Relaxed crystal structures

GeSiO4 (P3121), relaxed in r2SCAN+rVV10:
{"group": "P3_121", "cell": {"a": 4.895, "c": 11.001}, "sites": [["Ge", "3a", 0.4539, 0, "1/3"], ["Si", "3b", 0.4546, 0, "5/6"], ["O", "6c", 0.0975, 0.6952, 0.2811], ["O", "6c", 0.1162, 0.7137, 0.789]]}

MgGeBr4 (R-3m), relaxed in r2SCAN+rVV10:
{"group": "R-3m", "cell": {"a": 3.899, "c": 37.992}, "sites": [["Mg", "3a", 0, 0, 0], ["Ge", "3b", 0, 0, 0.5], ["Br", "6c", 0, 0, 0.2103], ["Br", "6c", 0, 0, 0.3721]]}

MgGeBr4 (P2/m), relaxed in r2SCAN+rVV10:
{"group": "P2/m", "cell": {"a": 6.856, "b": 3.897, "c": 6.27, "beta": 90.58}, "sites": [["Mg", "1a", 0, 0, 0], ["Ge", "1e", 0.5, 0.5, 0], ["Br", "2m", 0.3199, 0, 0.2509], ["Br", "2n", 0.8461, 0.5, 0.241]]}

SnGeO4 (P-421m), relaxed in r2SCAN+rVV10:
{"group": "P-42_1m", "cell": {"a": 4.57, "c": 6.081}, "sites": [["Sn", "2c", 0, 0.5, 0.1313], ["Ge", "2c", 0, 0.5, 0.618], ["O", "4e", 0.3134, 0.8134, 0.142], ["O", "4e", 0.299, 0.799, 0.6091]]}
